Relaxed structures: P4/nmm InBi(001) on Fm-3m Ag(111)

3 cells of InBi(001) on 10 of Ag(111), with [100] along [1-21]; the film is strained by +2.7% and −1.1% in the plane and −1.8% along its normal. The learned potential PET-MAD placed the film on the substrate, for up to three pairs of terminations. DFT then relaxed up to 6 Å on each side of the interface, with the rest of the substrate held and the rest of the film rigid, and the same atoms of each slab alone.

The interface (50 Ag, 18 Bi and 18 In atoms), relaxed in r2SCAN+rVV10:
86
Lattice="0 5.0002 0 -14.4344 0 0 0 0 40.32" pbc="T T F"
Ag -11.546 1.666 7.446
Ag -8.659 1.666 7.446
Ag -5.772 1.666 7.446
Ag -2.886 1.666 7.446
Ag 0.001 1.666 7.446
Ag -12.99 4.166 7.446
Ag -10.103 4.166 7.446
Ag -7.216 4.166 7.446
Ag -4.329 4.166 7.446
Ag -1.442 4.166 7.446
Ag -12.99 2.496 9.805
Ag -10.103 2.496 9.805
Ag -7.216 2.496 9.805
Ag -4.329 2.496 9.805
Ag -1.442 2.496 9.805
Ag -11.546 4.996 9.805
Ag -8.659 4.996 9.805
Ag -5.773 4.996 9.805
Ag -2.886 4.996 9.805
Ag 0.001 4.996 9.805
Ag -12.991 0.833 12.154
Ag -10.104 0.833 12.154
Ag -7.217 0.833 12.154
Ag -4.33 0.833 12.154
Ag -1.443 0.833 12.154
Ag -11.547 3.334 12.154
Ag -8.661 3.334 12.154
Ag -5.774 3.334 12.154
Ag -2.887 3.334 12.154
Ag 0 3.334 12.154
Ag -5.778 1.649 14.509
Ag -11.54 1.655 14.515
Ag -8.667 1.666 14.491
Ag -2.88 1.664 14.49
Ag -0.008 1.66 14.506
Ag -12.989 4.162 14.486
Ag -10.114 4.154 14.497
Ag -7.21 4.159 14.489
Ag -4.339 4.16 14.483
Ag -1.439 4.153 14.492
Ag -8.668 0.023 16.787
Ag -2.873 0.016 16.789
Ag -12.991 2.446 16.799
Ag -7.192 2.465 16.822
Ag -4.352 2.455 16.8
Ag -0.029 4.995 16.829
Ag -10.118 2.488 16.872
Ag -1.444 2.497 16.877
Ag -11.532 4.981 16.862
Ag -5.777 4.965 16.876
Bi -8.373 3.622 19.295
Bi -3.538 3.721 19.304
Bi -13.154 3.892 19.298
In -8.357 1.147 21.11
In -3.545 1.226 21.11
In -13.165 1.364 21.111
In -5.957 3.746 21.166
In -10.764 3.75 21.185
In -1.129 3.752 21.173
Bi -10.761 1.249 22.976
Bi -1.14 1.241 22.969
Bi -5.95 1.262 22.967
Bi -13.167 3.749 24.39
Bi -8.356 3.749 24.39
Bi -3.544 3.749 24.39
In -13.168 1.248 26.232
In -8.357 1.248 26.232
In -3.545 1.248 26.232
In -10.762 3.749 26.31
In -5.95 3.749 26.31
In -1.139 3.749 26.31
Bi -10.761 1.249 28.153
Bi -5.95 1.249 28.153
Bi -1.139 1.249 28.153
Bi -13.164 3.751 29.42
Bi -8.352 3.751 29.42
Bi -3.541 3.751 29.42
In -13.155 1.251 31.242
In -8.344 1.251 31.242
In -3.532 1.251 31.242
In -10.757 3.754 31.333
In -5.945 3.754 31.333
In -1.134 3.754 31.333
Bi -10.75 1.255 33.052
Bi -5.938 1.255 33.052
Bi -1.127 1.255 33.052

The strained slab of P4/nmm InBi(001) alone (18 Bi and 18 In atoms), relaxed in r2SCAN+rVV10:
36
Lattice="0 5.0002 0 -14.4344 0 0 0 0 26.88" pbc="T T F"
Bi -13.155 3.755 6.574
Bi -8.343 3.755 6.574
Bi -3.532 3.755 6.574
In -13.158 1.254 8.359
In -8.346 1.254 8.359
In -3.534 1.254 8.359
In -10.749 3.751 8.425
In -5.938 3.751 8.425
In -1.126 3.751 8.425
Bi -10.755 1.249 10.31
Bi -5.943 1.249 10.31
Bi -1.132 1.249 10.31
Bi -13.167 3.744 11.557
Bi -8.356 3.744 11.557
Bi -3.545 3.744 11.557
In -13.168 1.244 13.399
In -8.357 1.244 13.399
In -3.545 1.244 13.399
In -10.762 3.745 13.477
In -5.951 3.745 13.477
In -1.139 3.745 13.477
Bi -10.762 1.245 15.32
Bi -5.95 1.245 15.32
Bi -1.139 1.245 15.32
Bi -13.164 3.747 16.587
Bi -8.353 3.747 16.587
Bi -3.541 3.747 16.587
In -13.155 1.247 18.41
In -8.344 1.247 18.41
In -3.532 1.247 18.41
In -10.757 3.75 18.5
In -5.946 3.75 18.5
In -1.134 3.75 18.5
Bi -10.75 1.251 20.22
Bi -5.939 1.251 20.22
Bi -1.127 1.251 20.22
